Relaxed structures: amorphous SiO2/HfO2 with an oxide layer of 50% Ba and 50% Be

Each slab has the added oxide between SiO2 below and HfO2 above. Learned potentials melted, quenched and relaxed it. DFT then relaxed only its middle, for up to 12 steps.

A slab (Ba4Be4Hf24O104Si24), relaxed in r2SCAN:
160
Lattice="10.5 0 0 0 10.5 0 0 0 29" pbc="T T F"
O 8.038 7.598 5.448
O 1.297 8.131 5.534
O 9.515 9.741 5.471
O 1.598 0.231 5.698
O 1.614 5.299 5.651
O 8.597 4.931 5.834
O 2.584 2.646 5.948
O 6.602 9.758 5.927
Si 0.568 9.525 6.031
Si 8.099 9.102 6.078
O 4.185 0.449 6.409
O 0.085 3.268 6.446
Si 8.619 6.443 6.412
Si 1.216 6.733 6.375
Si 2.69 1.112 6.531
Si 1.607 3.85 6.456
O 10.165 6.702 6.814
Si 9.147 3.828 6.909
O 7.977 2.748 7.075
Si 5.559 10.349 7.067
O 2.138 6.81 7.71
O 8.351 9.051 7.69
O 0.426 9.484 7.658
O 6.371 1.012 7.814
O 7.773 6.522 7.785
O 2.039 4.202 7.974
O 2.243 1.185 8.1
O 9.152 0.88 8.275
Si 7.746 1.691 8.271
O 5.19 9.317 8.299
O 9.245 4.48 8.418
Si 9.56 9.828 8.445
Si 2.451 5.575 8.722
O 4.376 2.994 8.967
O 6.657 4.666 9.045
Si 8.066 5.465 8.965
O 4.051 5.562 8.968
Si 3.233 1.834 9.291
Si 5.097 4.385 9.451
O 4.054 0.59 9.82
O 7.517 2.041 9.846
Si 4.888 9.719 9.853
O 9.576 9.483 10.033
O 1.619 5.599 10.097
O 8.372 6.211 10.343
O 2.333 2.34 10.538
O 6.264 10.262 10.622
O 4.263 8.542 10.669
O 0.041 1.197 11.046
Si 7.061 1.078 11.075
O 5.283 4.401 11.087
O 1.305 7.809 11.342
Si 9.698 10.365 11.401
Si 1.219 6.202 11.543
Si 1.529 1.454 11.629
O 2.182 10.461 11.805
O 8.274 0.418 11.948
Si 8.616 5.781 11.905
O 7.885 4.275 12.026
O 6.301 2.107 12.1
O 10.25 5.668 12.052
Si 6.325 3.758 12.2
Ba 5.18 7.119 12.294
Si 1.542 9.06 12.361
O 2.304 5.711 12.642
O 10.431 9.526 12.602
O 7.935 6.766 12.943
O 1.387 2.265 13.009
O 5.749 4.212 13.587
O 2.396 8.511 13.579
Si 2.622 5.548 14.262
Si 1.933 2.443 14.546
O 4.142 6.056 14.463
O 2.546 3.955 14.583
Be 5.424 5.26 14.647
Ba 5.475 0.659 14.679
O 2.92 1.192 14.863
Be 1.927 8.069 14.992
O 1.625 6.489 15.151
Ba 8.772 8.08 15.167
Ba 8.962 3.608 15.325
O 0.756 2.317 15.637
O 6.691 9.259 15.677
O 6.646 2.511 15.841
O 6.45 5.334 15.763
O 1.57 9.32 15.822
Be 2.289 0.2 15.911
Be 6.151 3.886 16.245
O 5.21 0.51 17.415
O 2.498 0.574 17.418
O 10.383 4.13 17.428
O 10.425 7.518 17.435
O 5.208 3.934 17.478
O 7.765 7.436 17.51
O 5.237 7.496 17.549
O 0.022 0.47 17.624
O 7.756 0.513 17.643
O 2.398 4.048 17.597
O 7.713 4.005 17.628
O 2.442 7.476 17.694
Hf 6.419 9.243 17.702
Hf 1.091 2.321 17.815
Hf 1.193 5.793 17.912
Hf 6.391 5.849 17.885
Hf 1.134 9.198 17.912
Hf 6.459 2.109 17.957
Hf 3.813 0.503 19.043
Hf 9.107 0.479 19.114
Hf 3.795 3.974 19.067
Hf 9.067 4.063 19.112
Hf 3.862 7.521 19.096
Hf 9.054 7.515 19.093
O 4.929 9.297 19.245
O 4.934 2.218 19.334
O 10.182 2.332 19.258
O 4.926 5.713 19.301
O 10.234 5.791 19.338
O 10.197 9.198 19.377
O 2.391 2.226 19.473
O 7.67 5.788 19.537
O 7.669 9.203 19.483
O 2.417 9.335 19.512
O 7.698 2.256 19.578
O 2.412 5.719 19.554
O 3.565 0.506 21.207
O 8.816 0.505 21.212
O 3.563 4.005 21.209
O 8.815 4.005 21.213
O 3.566 7.505 21.206
O 8.817 7.504 21.212
O 1.037 0.505 21.4
O 6.288 0.505 21.404
O 1.036 4.006 21.404
O 6.285 4.003 21.403
O 1.037 7.506 21.403
O 6.29 7.504 21.403
Hf 2.151 2.257 21.691
Hf 7.403 2.256 21.696
Hf 2.151 5.757 21.69
Hf 7.402 5.753 21.694
Hf 2.153 9.255 21.689
Hf 7.404 9.255 21.693
Hf 4.816 0.503 22.793
Hf 10.068 0.504 22.795
Hf 4.814 4.003 22.794
Hf 10.066 4.005 22.798
Hf 4.816 7.504 22.791
Hf 10.066 7.505 22.796
O 0.714 2.253 23.217
O 3.52 2.257 23.166
O 5.962 2.254 23.221
O 8.772 2.257 23.171
O 0.713 5.755 23.218
O 3.519 5.76 23.165
O 5.96 5.753 23.216
O 8.77 5.756 23.17
O 0.714 9.255 23.216
O 3.521 9.258 23.163
O 5.962 9.253 23.216
O 8.771 9.258 23.169

A slab (Ba4Be4Hf24O104Si24), relaxed in r2SCAN:
160
Lattice="10.5 0 0 0 10.5 0 0 0 29" pbc="T T F"
O 3.55 8.438 5.401
O 6.117 7.909 5.463
O 8.722 7.001 5.634
O 0.806 8.001 5.596
O 2.307 5.9 5.842
Si 2.321 7.546 6.023
O 5.354 0.035 6.06
O 6.654 5.325 6.103
Si 4.986 8.916 6.088
Si 7.18 6.887 6.193
O 6.625 2.439 6.465
Si 10.06 7.42 6.5
O 7.717 10.283 6.929
Si 6.469 0.862 6.985
O 0.992 3.598 7.036
Si 6.401 3.985 7.046
Si 1.484 5.181 7.091
O 0.138 6.085 7.26
O 4.889 4.062 7.615
O 2.421 7.739 7.638
O 9.618 8.591 7.551
O 7.299 7.582 7.679
O 4.834 8.659 7.694
Si 8.091 9.01 7.916
O 7.447 4.266 8.245
O 2.571 5.163 8.317
Si 1.266 2.675 8.371
O 0.709 1.144 8.483
Si 3.432 8.661 8.488
O 2.777 10.134 8.481
O 6.251 1.048 8.61
O 2.889 2.609 8.562
Si 3.678 4.028 8.682
Si 1.564 0.101 9.39
O 7.777 9.572 9.407
O 0.515 3.513 9.542
Si 7.826 4.508 9.805
O 0.751 9.284 9.824
Si 6.477 0.007 9.883
O 8.951 5.63 9.964
O 3.113 8.035 9.991
O 4.163 4.257 10.175
O 0.772 6.677 10.194
O 5.29 9.65 10.427
O 8.642 3.061 10.643
Si 1.557 8.043 10.559
O 2.223 0.818 10.685
O 6.659 4.777 10.844
Si 10.304 3.342 10.948
O 6.926 1.11 11.05
Si 10.062 6.107 11.095
Si 3.624 4.399 11.698
O 0.284 2.087 11.788
O 10.405 4.67 11.827
Si 7.798 2.066 11.933
Si 1.867 1.703 11.967
O 2.653 3.103 11.994
O 3.024 5.793 12.118
O 1.51 8.386 12.122
O 9.677 7.104 12.261
Ba 4.42 8.178 12.381
Si 6.449 4.67 12.506
Be 0.031 8.376 12.6
O 4.919 4.161 12.673
O 7.299 3.289 12.85
O 8.682 1.274 12.999
O 1.962 0.815 13.287
O 6.895 5.915 13.343
O 9.64 9.33 13.317
Si 8.822 10.479 14.03
O 7.353 9.946 14.457
Si 2.68 0.894 14.736
O 3.461 2.288 14.817
Ba 2.992 5.292 14.757
O 3.754 10.173 14.824
Ba 8.69 7.273 14.945
O 3.771 7.615 14.896
Ba 9.305 3.126 15.245
O 9.626 0.518 15.319
Be 6.332 10.292 15.548
O 0.734 4.631 15.704
O 0.47 8.566 15.796
Si 4.014 8.866 15.818
O 1.611 0.736 15.945
Be 0.287 10.125 16.003
O 5.902 1.197 16.128
O 5.633 9 16.185
O 5.317 4.261 16.307
Hf 4.384 2.632 16.572
O 3.14 9.066 17.208
O 2.539 3.024 17.371
O 2.402 6.326 17.537
O 10.328 6.416 17.458
O 10.41 2.897 17.564
O 7.681 3.072 17.629
O 7.658 6.515 17.601
Hf 1.083 8.012 17.603
Hf 1.103 4.696 17.66
O 5.194 6.589 17.683
O 7.838 9.98 17.68
O 0.308 10.114 17.697
Hf 1.243 1.428 17.98
Hf 6.354 4.881 17.994
Hf 6.62 1.23 18.061
Hf 6.323 8.288 18.157
O 5.016 2.432 18.516
O 5.409 10.218 18.548
Hf 3.74 6.391 19.132
Hf 9.087 6.466 19.117
Hf 9.1 3.043 19.186
O 10.216 8.203 19.198
Hf 3.641 9.705 19.228
Hf 9.238 9.995 19.164
O 10.261 4.731 19.299
O 2.528 0.919 19.44
O 10.275 1.299 19.453
O 5.019 4.776 19.466
O 2.586 4.583 19.597
O 7.736 4.75 19.61
O 2.357 8.13 19.555
O 4.911 8.083 19.59
O 7.728 8.202 19.638
O 7.789 1.256 19.677
Be 3.975 3.595 19.721
O 3.649 2.957 21.283
O 8.898 2.954 21.282
O 3.65 6.445 21.282
O 8.899 6.451 21.281
O 3.652 9.946 21.277
O 8.905 9.948 21.281
O 1.119 2.949 21.473
O 6.37 2.951 21.476
O 1.12 6.448 21.473
O 6.371 6.449 21.478
O 1.125 9.949 21.48
O 6.375 9.947 21.47
Hf 2.236 1.2 21.762
Hf 7.488 1.201 21.758
Hf 2.24 4.7 21.764
Hf 7.488 4.7 21.764
Hf 2.239 8.198 21.76
Hf 7.491 8.198 21.764
Hf 4.901 2.949 22.869
Hf 10.15 2.949 22.867
Hf 4.902 6.447 22.87
Hf 10.153 6.448 22.867
Hf 4.904 9.946 22.862
Hf 10.152 9.948 22.869
O 3.605 1.201 23.233
O 8.852 1.203 23.235
O 3.606 4.706 23.242
O 8.857 4.706 23.24
O 3.608 8.199 23.232
O 8.859 8.201 23.239
O 0.795 1.2 23.291
O 6.046 1.196 23.283
O 0.8 4.697 23.29
O 6.05 4.696 23.294
O 0.801 8.196 23.29
O 6.051 8.2 23.29

A slab (Ba4Be4Hf24O104Si24), relaxed in r2SCAN:
160
Lattice="10.5 0 0 0 10.5 0 0 0 29" pbc="T T F"
O 10.174 3.996 5.409
O 0.719 6.55 5.476
O 10.313 9.225 5.569
O 7.575 3.194 5.71
O 9.475 1.37 5.8
O 2.319 4.42 5.787
O 6.128 1.006 5.886
Si 0.816 5 6.041
Si 9.132 2.937 6.117
O 4.923 3.544 6.061
Si 0.765 8.012 6.18
O 2.261 8.677 6.24
O 4.152 6.164 6.329
Si 6.217 2.586 6.388
Si 10.264 0.127 6.454
O 5.412 8.695 6.463
O 3.888 0.28 6.64
Si 3.755 4.588 6.56
O 1.303 0.606 6.669
Si 5.433 10.312 6.781
Si 2.505 10.096 7.042
Si 4.936 7.294 7.206
O 0.504 5.069 7.639
O 9.269 3.171 7.721
O 6.242 6.45 7.653
O 0.287 7.834 7.724
O 9.679 10.195 7.916
O 6.409 2.52 8.013
O 3.454 4.271 8.124
O 8.171 8.088 8.074
O 6.099 10.469 8.264
Si 9.75 4.507 8.506
O 4.032 7.667 8.51
Si 9.619 8.668 8.474
O 8.523 5.543 8.632
Si 7.463 6.754 8.646
O 2.544 9.824 8.634
Si 6.594 1.3 9.074
O 8.172 1.417 9.542
Si 2.756 4.026 9.527
Si 3.318 8.692 9.55
O 9.962 3.771 9.944
O 2.128 5.363 10.071
O 9.418 8.686 10.108
O 2.656 2.677 10.227
O 7.2 7.116 10.207
O 5.709 1.737 10.349
Si 8.956 2.526 10.463
O 2.278 7.912 10.514
O 4.473 9.298 10.472
Si 8.04 8.315 11.04
O 7.713 3.437 11.064
O 6.944 9.554 11.187
Si 2.246 6.463 11.31
Si 6.259 2.786 11.474
O 5.237 4.043 11.535
O 9.805 1.808 11.586
Si 5.399 9.468 11.795
O 3.751 6.175 11.896
O 1.019 6.391 12.289
O 8.585 7.775 12.42
Si 4.807 5.192 12.64
O 4.615 0.089 12.682
O 6.447 1.94 12.791
Ba 2.894 2.017 12.83
Ba 9.061 5.249 12.783
O 5.444 8.368 12.971
Si 10.081 1.748 13.241
Ba 0.361 8.798 13.341
O 0.829 0.767 13.411
O 6.048 5.898 13.355
O 3.993 4.29 13.72
O 8.749 0.959 13.795
O 10.319 3.232 13.794
Be 5.861 7.304 13.97
Si 7.262 1.52 14.175
O 2.887 8.711 14.608
Hf 4.673 9.83 14.615
O 7.439 2.971 14.843
O 6.429 0.353 14.89
O 3.64 0.828 15.279
Si 3.804 4.468 15.348
O 5.673 7.861 15.425
O 3.13 5.929 15.537
O 2.785 3.296 15.748
O 0.391 7.633 15.755
Be 6.64 3.396 16.011
O 5.271 4.223 16.04
Be 2.904 1.791 16.188
Hf 2.37 7.674 16.154
Ba 0.272 3.908 16.545
O 1.881 1.494 17.346
O 7.095 3.11 17.433
Hf 5.423 7.369 17.364
O 3.777 8.646 17.363
O 9.276 5.886 17.531
O 9.579 1.989 17.664
Hf 10.217 7.602 17.669
O 9.218 9.442 17.716
O 4.155 5.775 17.91
O 1.298 9.133 17.895
O 6.658 5.893 17.961
O 4.547 2.22 18.08
O 1.47 6.629 18.059
Hf 0.221 0.443 18.18
Hf 5.469 4.143 18.266
O 6.396 8.548 18.538
Be 5.306 1.05 18.788
O 1.714 3.904 18.837
O 6.795 0.76 19.036
Hf 8.152 2.393 19.076
Hf 2.747 2.255 19.165
Hf 8.198 5.599 19.231
Hf 2.9 9.319 19.193
Hf 2.715 5.634 19.268
Hf 7.912 9.503 19.262
O 4.184 0.349 19.629
O 9.098 7.544 19.627
O 1.588 0.552 19.657
O 6.831 4.006 19.709
O 9.362 4.016 19.687
O 9.307 0.567 19.754
O 4.038 4.02 19.791
O 3.673 7.546 19.786
O 2.838 2.282 21.366
O 8.089 2.284 21.371
O 2.83 5.768 21.369
O 8.08 5.768 21.371
O 2.837 9.272 21.368
O 8.089 9.271 21.369
O 0.113 2.273 21.561
O 5.364 2.277 21.564
O 0.106 5.77 21.566
O 5.356 5.776 21.57
O 0.113 9.268 21.558
O 5.359 9.273 21.565
Hf 4.248 0.526 21.853
Hf 9.499 0.52 21.851
Hf 4.242 4.024 21.856
Hf 9.489 4.02 21.857
Hf 4.242 7.523 21.857
Hf 9.494 7.519 21.854
Hf 1.58 2.273 22.949
Hf 1.579 9.269 22.949
Hf 6.831 2.276 22.953
Hf 1.575 5.768 22.953
Hf 6.826 5.773 22.957
Hf 6.829 9.273 22.951
O 2.871 0.525 23.317
O 8.122 0.525 23.318
O 2.866 4.022 23.327
O 8.116 4.024 23.332
O 2.867 7.521 23.324
O 8.119 7.521 23.322
O 0.432 0.519 23.376
O 5.682 0.524 23.379
O 0.425 4.02 23.383
O 5.675 4.024 23.385
O 0.428 7.521 23.381
O 5.678 7.528 23.386

A slab (Ba4Be4Hf24O104Si24), relaxed in r2SCAN:
160
Lattice="10.5 0 0 0 10.5 0 0 0 29" pbc="T T F"
O 3.506 0.895 5.351
O 6.03 0.002 5.478
O 0.724 1.404 5.501
O 8.492 1.073 5.579
O 3.828 8.836 5.79
Si 4.524 10.298 6.014
Si 2.151 1.126 6.234
Si 7.138 0.727 6.423
Si 9.848 1.529 6.358
O 7.426 4.479 6.407
O 1.508 7.546 6.351
O 4.62 3.964 6.463
O 1.972 4.996 6.56
O 9.909 5.659 6.641
O 9.697 3.078 6.765
Si 2.565 8.672 6.834
O 6.497 2.115 6.994
Si 0.924 6.165 7.025
O 1.912 10.171 6.955
O 2.488 2.455 7.129
Si 6.124 3.7 7.066
Si 3.104 3.962 7.13
Si 8.919 4.444 7.113
O 7.571 10.186 7.607
O 4.598 0.019 7.652
O 9.974 0.565 7.671
O 3.237 8.404 8.308
Si 8.942 10.105 8.489
O 6.092 4.233 8.609
O 3.309 4.565 8.595
O 0.801 6.593 8.594
O 8.658 4.427 8.731
O 9.435 8.549 8.724
Si 4.135 9.627 8.937
Si 4.708 4.407 9.494
Si 10.277 7.426 9.537
O 5.53 9.214 9.683
O 8.656 0.242 9.927
O 3.255 10.42 10.045
Si 8.954 4.744 10.266
O 4.558 3.049 10.375
O 9.262 6.389 10.353
O 4.839 5.678 10.464
O 0.673 8.248 10.591
O 10.267 4.011 10.798
O 2.014 2.815 10.861
O 7.695 4.272 11.206
Si 5.996 9.172 11.243
O 10.293 1.398 11.373
Si 8.863 0.476 11.532
Si 0.544 2.801 11.566
Si 3.461 2.828 11.551
O 6.095 7.6 11.642
Si 3.333 10.419 11.672
O 7.295 9.928 11.807
Si 4.866 6.51 11.855
Si 0.676 8.882 12.069
O 4.691 9.652 12.104
O 3.665 1.388 12.27
O 8.023 1.756 12.317
O 3.416 7.006 12.268
O 9.743 9.681 12.335
O 1.935 9.891 12.269
Si 7.735 3.362 12.62
O 3.748 3.924 12.694
O 0.818 3.147 13.102
O 5.593 5.731 13.111
O 0.838 7.658 13.129
Be 2.244 6.747 13.205
Ba 8.39 6.895 13.163
O 6.23 3.288 13.371
O 8.743 4.201 13.521
Si 4.96 4.333 13.71
Ba 5.968 0.657 14.168
O 1.996 5.798 14.402
Hf 0.134 3.989 14.742
Be 0.844 6.733 14.917
O 4.03 9.597 14.892
O 9.928 5.965 15.126
Ba 0.072 10.288 15.148
O 4.408 4.551 15.175
O 8.386 8.381 15.404
O 9.699 2.467 15.458
Be 2.828 4.923 15.689
O 7.998 0.512 15.896
O 1.737 3.724 15.966
O 1.014 7.794 15.959
O 2.217 0.773 16.248
Si 3.563 10.329 16.217
Be 7.75 9.548 16.281
O 4.787 0.871 16.629
Ba 5.309 7.144 16.572
Hf 9.28 7.133 16.794
O 3.016 5.893 17.106
Hf 8.699 2.033 17.18
O 6.904 9.038 17.424
O 3.349 9.136 17.413
O 7.002 3.461 17.475
Hf 1.695 2.294 17.619
O 10.139 0.731 17.733
O 3.583 3.119 17.849
O 0.135 5.976 17.762
O 7.832 6.178 17.752
O 10.363 3.225 17.857
Hf 1.703 7.338 17.875
O 10.331 8.5 17.913
Hf 5.447 2.184 18.065
O 7.351 1.187 18.5
O 5.229 5.879 18.797
O 1.929 0.741 19.013
Hf 6.981 4.833 19.041
Hf 3.543 4.833 19.067
Hf 0.15 4.656 19.244
Hf 6.842 9.889 19.215
Hf 0.077 9.964 19.199
Hf 3.507 9.986 19.32
O 5.036 0.752 19.362
O 1.932 6.024 19.45
O 1.756 3.468 19.6
O 1.775 8.722 19.632
O 5.359 3.518 19.676
O 8.745 3.999 19.728
O 5.177 8.753 19.726
O 8.712 9.239 19.759
O 0.003 4.782 21.349
O 3.488 4.783 21.35
O 6.993 4.782 21.345
O 0.002 10.033 21.353
O 3.497 10.031 21.357
O 7 10.032 21.359
O 7.004 2.257 21.547
O 6.997 7.506 21.542
O 10.496 7.507 21.545
O 0.002 2.256 21.552
O 3.5 2.255 21.55
O 3.495 7.506 21.551
Hf 1.75 3.373 21.838
Hf 5.25 3.372 21.831
Hf 8.753 3.371 21.834
Hf 1.746 8.624 21.838
Hf 5.247 8.623 21.841
Hf 8.748 8.624 21.837
Hf 0.002 0.784 22.941
Hf 3.501 0.786 22.941
Hf 7.003 0.789 22.941
Hf 3.493 6.034 22.935
Hf 6.995 6.036 22.93
Hf 10.496 6.038 22.935
O 1.747 4.744 23.311
O 5.243 4.743 23.3
O 8.746 4.745 23.301
O 1.749 9.993 23.313
O 5.25 9.993 23.314
O 8.755 9.993 23.311
O 1.753 1.935 23.368
O 5.254 1.936 23.361
O 8.751 1.936 23.368
O 1.742 7.186 23.364
O 5.248 7.183 23.363
O 8.743 7.186 23.362

A slab (Ba4Be4Hf24O104Si24), relaxed in r2SCAN:
160
Lattice="10.5 0 0 0 10.5 0 0 0 28" pbc="T T F"
O 4.682 3.587 5.019
O 3.889 1.062 5.103
O 7.399 4.626 5.131
O 5.248 6.187 5.097
O 4.439 8.883 5.193
O 0.279 1.008 5.536
O 2.062 2.992 5.456
Si 5.783 4.693 5.514
Si 3.622 2.554 5.742
O 9.86 3.636 5.707
O 8.658 9.953 5.792
O 9.553 6.292 5.865
Si 5.192 7.603 5.891
Si 4.602 10.347 5.9
Si 0.587 2.57 6.028
Si 8.778 4.847 6.032
O 6.201 0.14 6.068
O 6.732 8.081 6.168
O 0.325 8.695 6.303
Si 10.162 10.208 6.333
Si 7.301 9.563 6.571
Si 10.303 7.266 6.957
O 5.727 4.439 7.107
O 4.367 7.405 7.262
O 3.867 2.398 7.362
O 4.069 10.345 7.446
O 0.714 2.523 7.643
O 8.222 4.952 7.578
O 1.017 6.368 7.573
O 10.142 0.188 7.887
O 9.318 7.638 8.201
O 7.586 9.566 8.173
Si 6.739 4.906 8.264
Si 4.22 1.172 8.388
Si 10.347 1.604 8.655
O 8.793 2.114 8.71
Si 4.479 6.776 8.735
O 5.683 1.273 9.047
O 3.245 5.764 8.994
Si 1.603 5.995 9.042
O 5.915 6.072 8.967
Si 8.435 8.619 9.183
O 6.919 3.871 9.507
O 3.163 1.013 9.612
O 0.892 4.712 9.672
O 4.616 7.968 9.832
O 1.408 7.328 9.931
Si 8.144 2.884 9.975
O 0.503 1.918 10.103
O 7.322 7.884 10.107
O 9.3 9.403 10.332
Si 5.989 1.057 10.64
O 9.287 3.738 10.69
Si 0.684 3.477 10.767
Si 5.9 8.34 10.823
O 7.403 1.775 10.947
O 2.516 3.233 10.933
Si 3.197 1.797 11.036
O 5.927 9.985 11.024
O 4.803 1.91 11.419
Si 1.585 7.504 11.54
Ba 4.399 5.133 11.794
O 2.363 8.932 11.794
Si 9.657 9.186 11.916
O 0.005 7.767 12.038
O 5.72 7.509 12.158
O 2.555 1.013 12.324
O 0.559 3.817 12.331
O 2.286 6.319 12.274
O 0.207 10.364 12.332
Ba 9.194 5.408 12.737
Si 1.768 10.145 12.66
O 8.504 9.147 13.033
O 4.81 5.382 14.249
O 2.013 9.84 14.242
Ba 1.185 2.874 14.461
Ba 4.932 8.154 14.496
O 8.644 3.207 14.556
Be 8.572 1.772 15.148
Hf 8.566 9.385 15.065
O 7.366 0.644 15.2
O 9.928 0.849 15.238
O 10.192 5.214 15.208
O 10.414 8.392 15.279
Be 5.21 4.743 15.427
Be 8.992 4.28 15.514
Si 1.429 8.928 15.486
O 7.44 7.771 15.649
O 2.556 7.793 15.802
O 5.631 4.629 16.819
O 5.495 9.851 16.841
O 1.373 9.959 16.785
O 8.46 4.834 16.903
O 8.569 2.136 17.012
O 1.438 2.191 17.006
O 1.777 4.967 17.011
Hf 10.402 6.027 17.041
O 5.025 7.155 17.115
O 8.653 10.015 17.093
Hf 6.723 0.936 17.187
Hf 10.316 1.009 17.258
O 4.919 1.91 17.295
Hf 6.987 6.412 17.302
Hf 3.093 6.516 17.489
O 8.965 7.222 17.784
O 1.17 7.384 17.953
Be 3.738 1.377 18.17
Hf 1.55 3.539 18.521
Hf 5.164 8.892 18.497
Hf 5.156 3.635 18.57
Hf 8.551 3.566 18.581
Hf 1.777 9.167 18.619
Hf 8.51 8.917 18.689
O 6.842 2.506 18.791
O 6.814 7.781 18.805
O 10.285 2.431 18.87
O 10.355 4.984 18.859
O 3.388 7.957 18.88
O 3.443 10.489 18.873
O 3.323 2.631 18.952
O 6.916 5.096 19.02
O 3.546 5.174 18.969
O 10.416 10.111 18.999
O 6.885 10.316 19.011
O 1.649 3.959 20.687
O 5.147 3.959 20.686
O 8.643 3.961 20.689
O 1.658 9.21 20.683
O 5.159 9.209 20.688
O 8.653 9.211 20.684
O 1.651 1.239 20.877
O 5.152 1.237 20.884
O 8.651 1.241 20.881
O 1.652 6.488 20.881
O 5.154 6.488 20.883
O 8.653 6.489 20.882
Hf 3.401 0.125 21.167
Hf 6.902 0.124 21.17
Hf 10.401 0.126 21.163
Hf 3.402 5.375 21.168
Hf 6.901 5.374 21.171
Hf 10.401 5.375 21.17
Hf 1.648 2.71 22.27
Hf 5.148 2.712 22.272
Hf 8.648 2.711 22.274
Hf 1.655 7.963 22.269
Hf 5.156 7.962 22.273
Hf 8.655 7.962 22.271
O 3.397 4.01 22.644
O 6.892 4.006 22.647
O 10.394 4.006 22.643
O 3.406 9.261 22.644
O 6.907 9.258 22.646
O 10.404 9.258 22.636
O 3.396 1.567 22.693
O 6.9 1.564 22.698
O 10.401 1.563 22.694
O 3.404 6.818 22.693
O 6.906 6.814 22.698
O 10.405 6.816 22.697

A slab (Ba4Be4Hf24O104Si24), relaxed in r2SCAN:
160
Lattice="10.5 0 0 0 10.5 0 0 0 28" pbc="T T F"
O 6.951 3.549 5.006
O 6.337 0.711 5.076
O 8.089 6.135 5.332
O 4.456 2.57 5.377
O 9.718 8.455 5.389
Si 6.037 2.273 5.517
O 1.895 8.942 5.54
O 7.079 8.586 5.558
O 0.237 0.528 5.683
Si 8.378 7.651 5.924
O 2.039 2.406 6.013
Si 7.242 4.876 5.978
Si 0.393 9.435 5.982
O 4.548 9.423 6.047
Si 6.135 9.835 5.997
O 3.613 6.975 6.068
O 5.799 5.492 6.372
Si 3.227 8.515 6.395
O 9.952 2.892 6.504
Si 0.662 1.818 6.589
Si 3.451 2.865 6.632
O 3.433 4.455 6.914
Si 4.321 5.8 6.938
O 6.229 2.314 7.115
O 8.01 4.345 7.323
O 8.595 7.397 7.511
O 6.647 10.227 7.495
O 0.296 9.447 7.595
Si 8.977 3.139 7.787
O 3.767 2.085 8.05
O 2.76 8.645 7.969
Si 6.831 1.205 8.116
O 0.946 1.65 8.2
O 8.358 1.677 8.218
O 4.397 6.359 8.434
Si 1.286 8.733 8.657
O 0.512 7.299 8.833
O 9.977 3.714 8.889
Si 9.349 7.245 8.981
O 5.912 1.29 9.447
Si 0.64 2.758 9.43
Si 4.294 1.579 9.466
O 1.971 3.619 9.75
O 8.943 5.915 9.779
O 3.572 0.232 9.91
Si 4.878 6.296 9.954
O 8.816 8.421 9.986
O 1.526 9.249 10.16
O 6.434 6.179 10.285
O 4.05 5.104 10.625
O 4.293 7.667 10.573
O 4.123 2.604 10.705
O 0.018 2.25 10.819
Si 7.8 5.43 10.845
Si 3.089 3.869 10.897
O 7.62 3.875 10.937
Si 2.553 10.152 11.015
O 9.773 10.37 11.224
Si 8.821 9.106 11.456
O 1.713 0.717 11.848
Si 0.121 1.053 11.898
O 7.39 9.645 11.942
Ba 6.544 2.022 12.002
Si 4.086 7.935 12.136
O 3.412 9.427 12.19
O 2.471 4.06 12.358
O 8.171 6.029 12.355
O 9.492 8.219 12.704
O 3.064 6.936 12.875
O 5.475 8.011 12.926
Be 6.291 9.31 12.918
O 10.115 1.287 13.379
Si 9.152 6.754 13.424
O 3.817 1.704 13.454
O 0.08 5.909 13.557
Hf 2.006 5.511 13.736
O 5.776 10.407 13.896
Be 4.252 0.365 14.048
O 4.658 4.066 14.197
Si 3.459 2.954 14.368
O 7.085 2.134 14.517
Be 6.87 0.628 14.804
Ba 9.609 3.288 14.777
O 1.972 3.583 14.775
O 8.645 7.021 14.945
O 7.523 4.658 15.226
Ba 10.278 9.723 15.16
O 3.522 10.333 15.288
Ba 4.596 7.898 15.368
O 2.649 6.173 15.493
Hf 6.008 3.443 15.579
O 7.842 10.357 15.684
O 3.79 2.547 15.976
O 0.313 1.797 16.642
Hf 7.72 6.1 16.696
O 5.952 1.444 16.891
Hf 4.027 0.63 17.012
Hf 1.944 3.07 17.019
O 0.717 4.811 17.038
O 5.853 4.96 16.973
O 6.579 7.718 17.001
O 1.181 8.023 17.112
Hf 2.215 6.298 17.438
Hf 7.528 0.234 17.617
O 4.343 9.336 17.66
O 8.419 4.314 17.848
O 9.419 9.873 17.847
O 2.467 1.374 17.979
O 3.148 4.359 18.038
O 9.195 6.733 18.041
O 3.98 6.75 18.277
O 8.534 1.782 18.381
Be 7.689 3.1 18.481
Hf 0.103 1.131 18.565
Hf 10.469 8.294 18.639
Hf 10.115 4.894 18.73
Hf 5.508 8.124 18.704
Hf 5.006 4.835 18.77
O 0.701 3.078 19.045
O 6.633 9.793 19.136
O 6.329 3.259 19.155
O 1.019 6.43 19.204
O 6.357 6.333 19.27
O 1.022 9.952 19.252
O 10.329 1.225 20.847
O 10.329 4.726 20.849
O 10.329 8.224 20.849
O 5.077 1.225 20.854
O 5.078 4.724 20.855
O 5.079 8.224 20.854
O 2.356 1.22 21.049
O 7.604 1.22 21.05
O 2.356 4.72 21.048
O 7.605 4.721 21.049
O 2.357 8.22 21.046
O 7.607 8.219 21.05
Hf 1.244 2.97 21.332
Hf 6.492 2.97 21.338
Hf 1.244 6.47 21.332
Hf 6.493 6.47 21.338
Hf 1.244 9.97 21.333
Hf 6.493 9.969 21.339
Hf 3.829 1.218 22.439
Hf 9.081 1.219 22.433
Hf 3.828 4.719 22.438
Hf 9.08 4.72 22.434
Hf 3.829 8.218 22.437
Hf 9.081 8.218 22.436
O 5.125 2.972 22.812
O 10.376 2.971 22.805
O 5.124 6.473 22.812
O 10.377 6.473 22.806
O 5.125 9.972 22.811
O 10.376 9.973 22.806
O 2.683 2.971 22.86
O 7.936 2.97 22.86
O 2.683 6.47 22.859
O 7.935 6.469 22.863
O 2.684 9.969 22.861
O 7.936 9.969 22.861
